Relaxed structures from a DFT study of CH3C(CH)CH3 adsorbed on Rh(111)

They can include metastable forms and reference structures, such as a clean host or a free molecule. Learned potentials proposed many of the starting structures, and made any amorphous part.

A slab (C4H7Rh64), relaxed in rev-vdW-DF2 with the first 32 atoms held:
75
Lattice="10.7803 0 0 -5.3901 9.336 0 0 0 25" pbc="T T F"
Rh 0 1.556 6
Rh 2.695 1.556 6
Rh 5.39 1.556 6
Rh 8.085 1.556 6
Rh -1.347 3.89 6
Rh 1.347 3.89 6
Rh 4.043 3.89 6
Rh 6.738 3.89 6
Rh -2.695 6.224 6
Rh 0 6.224 6
Rh 2.695 6.224 6
Rh 5.39 6.224 6
Rh -4.043 8.558 6
Rh -1.348 8.558 6
Rh 1.348 8.558 6
Rh 4.043 8.558 6
Rh 1.347 0.778 8.2
Rh 4.043 0.778 8.2
Rh 6.738 0.778 8.2
Rh 9.433 0.778 8.2
Rh 0 3.112 8.2
Rh 2.695 3.112 8.2
Rh 5.39 3.112 8.2
Rh 8.085 3.112 8.2
Rh -1.347 5.446 8.2
Rh 1.347 5.446 8.2
Rh 4.043 5.446 8.2
Rh 6.738 5.446 8.2
Rh -2.695 7.78 8.2
Rh 0 7.78 8.2
Rh 2.695 7.78 8.2
Rh 5.39 7.78 8.2
Rh 2.692 0.001 10.363
Rh 5.383 0.016 10.383
Rh 8.078 0.022 10.382
Rh 10.773 0.002 10.363
Rh 1.343 2.334 10.368
Rh 4.05 2.327 10.379
Rh 9.421 2.335 10.372
Rh 6.729 2.35 10.354
Rh -0.012 4.669 10.359
Rh 2.701 4.664 10.362
Rh 5.392 4.66 10.37
Rh 8.08 4.665 10.37
Rh -1.355 7.008 10.368
Rh 1.34 7.013 10.36
Rh 4.037 7.005 10.37
Rh 6.733 7 10.364
Rh 2.667 1.55 12.53
Rh -0.002 1.557 12.531
Rh -1.325 3.912 12.523
Rh 1.334 3.895 12.526
Rh 3.998 3.913 12.523
Rh -2.71 6.223 12.54
Rh -0.007 6.226 12.525
Rh 2.682 6.229 12.528
Rh 5.387 6.228 12.535
Rh 1.339 8.525 12.523
Rh 4.043 8.545 12.533
Rh -4.053 8.558 12.529
Rh -1.367 8.554 12.533
Rh 8.103 1.535 12.588
Rh 6.733 3.928 12.638
Rh 5.349 1.541 12.651
C 6.717 2.436 13.974
H 7.771 1.989 14.328
C 5.649 1.957 14.808
H 4.502 3.82 14.783
H 6.64 0.06 15.218
C 4.634 2.905 15.394
H 3.658 2.414 15.524
C 5.868 0.718 15.646
H 4.934 0.142 15.732
H 4.98 3.239 16.392
H 6.176 1.006 16.669

A slab (C4H7Rh64), relaxed in rev-vdW-DF2 with the first 32 atoms held:
75
Lattice="10.7803 0 0 -5.3901 9.336 0 0 0 25" pbc="T T F"
Rh 0 1.556 6
Rh 2.695 1.556 6
Rh 5.39 1.556 6
Rh 8.085 1.556 6
Rh -1.347 3.89 6
Rh 1.347 3.89 6
Rh 4.043 3.89 6
Rh 6.738 3.89 6
Rh -2.695 6.224 6
Rh 0 6.224 6
Rh 2.695 6.224 6
Rh 5.39 6.224 6
Rh -4.043 8.558 6
Rh -1.348 8.558 6
Rh 1.348 8.558 6
Rh 4.043 8.558 6
Rh 1.347 0.778 8.2
Rh 4.043 0.778 8.2
Rh 6.738 0.778 8.2
Rh 9.433 0.778 8.2
Rh 0 3.112 8.2
Rh 2.695 3.112 8.2
Rh 5.39 3.112 8.2
Rh 8.085 3.112 8.2
Rh -1.347 5.446 8.2
Rh 1.347 5.446 8.2
Rh 4.043 5.446 8.2
Rh 6.738 5.446 8.2
Rh -2.695 7.78 8.2
Rh 0 7.78 8.2
Rh 2.695 7.78 8.2
Rh 5.39 7.78 8.2
Rh -0.001 0.003 10.361
Rh 8.081 0.003 10.369
Rh 1.35 2.33 10.367
Rh 4.039 2.331 10.365
Rh 6.735 2.335 10.362
Rh 9.43 2.336 10.366
Rh -2.694 4.694 10.394
Rh -0.005 4.676 10.364
Rh 2.691 4.67 10.361
Rh 5.39 4.674 10.365
Rh -4.048 7.017 10.365
Rh -1.352 7.01 10.362
Rh 1.34 7.007 10.363
Rh 4.042 7.004 10.363
Rh -2.704 9.329 10.373
Rh -0.019 9.328 10.395
Rh 0.001 1.546 12.53
Rh 2.688 1.598 12.53
Rh 5.401 1.569 12.525
Rh 8.087 1.556 12.532
Rh -1.342 3.876 12.531
Rh 1.339 3.896 12.527
Rh 4.044 3.893 12.528
Rh 6.737 3.883 12.53
Rh 0.025 6.212 12.527
Rh 2.689 6.227 12.526
Rh 5.342 6.207 12.529
Rh 1.356 8.561 12.536
Rh 4.052 8.559 12.534
Rh -2.704 6.178 12.578
Rh -4.069 8.558 12.644
Rh -1.308 8.583 12.656
C -2.779 7.864 14.002
H -2.895 6.743 14.347
H 2.558 1.162 14.746
C -1.814 8.558 14.805
H -0.672 6.755 15.24
C 3.281 0.591 15.365
H 4.2 1.184 15.485
C -0.856 7.757 15.658
H 0.11 8.277 15.743
H 2.813 0.483 16.363
H -1.265 7.645 16.679

A slab (C4H7Rh64), relaxed in rev-vdW-DF2 with the first 32 atoms held:
75
Lattice="10.7803 0 0 -5.3901 9.336 0 0 0 25" pbc="T T F"
Rh 0 1.556 6
Rh 2.695 1.556 6
Rh 5.39 1.556 6
Rh 8.085 1.556 6
Rh -1.347 3.89 6
Rh 1.347 3.89 6
Rh 4.043 3.89 6
Rh 6.738 3.89 6
Rh -2.695 6.224 6
Rh 0 6.224 6
Rh 2.695 6.224 6
Rh 5.39 6.224 6
Rh -4.043 8.558 6
Rh -1.348 8.558 6
Rh 1.348 8.558 6
Rh 4.043 8.558 6
Rh 1.347 0.778 8.2
Rh 4.043 0.778 8.2
Rh 6.738 0.778 8.2
Rh 9.433 0.778 8.2
Rh 0 3.112 8.2
Rh 2.695 3.112 8.2
Rh 5.39 3.112 8.2
Rh 8.085 3.112 8.2
Rh -1.347 5.446 8.2
Rh 1.347 5.446 8.2
Rh 4.043 5.446 8.2
Rh 6.738 5.446 8.2
Rh -2.695 7.78 8.2
Rh 0 7.78 8.2
Rh 2.695 7.78 8.2
Rh 5.39 7.78 8.2
Rh 1.342 2.34 10.361
Rh 4.038 2.334 10.37
Rh 6.732 2.334 10.362
Rh 9.427 2.334 10.366
Rh -2.696 4.672 10.364
Rh 0.002 4.676 10.372
Rh 2.684 4.676 10.367
Rh 5.381 4.672 10.364
Rh -1.342 7.006 10.365
Rh 1.342 7.004 10.376
Rh 4.028 7.005 10.364
Rh 6.732 7.003 10.374
Rh -2.691 9.331 10.369
Rh 0.003 9.329 10.369
Rh 2.683 9.329 10.37
Rh 5.377 9.331 10.368
Rh -0.006 1.553 12.529
Rh 2.683 1.556 12.53
Rh 5.383 1.573 12.526
Rh 8.078 1.572 12.527
Rh -1.36 3.888 12.537
Rh 1.341 3.857 12.521
Rh 4.037 3.887 12.536
Rh 6.73 3.9 12.528
Rh -2.689 6.221 12.532
Rh 5.369 6.224 12.533
Rh -4.052 8.557 12.532
Rh -1.37 8.57 12.529
Rh 4.047 8.568 12.528
Rh -0.007 6.211 12.635
Rh 2.685 6.209 12.636
Rh 1.339 8.603 12.63
C 1.338 6.546 14.144
C 1.341 7.936 14.643
H 1.331 5.713 14.879
H -0.841 8.104 14.869
H 3.524 8.081 14.86
C 0.092 8.377 15.398
C 2.596 8.369 15.39
H 5.484 0.127 15.573
H 7.998 0.12 15.557
H 0.061 7.869 16.383
H 2.626 7.869 16.379
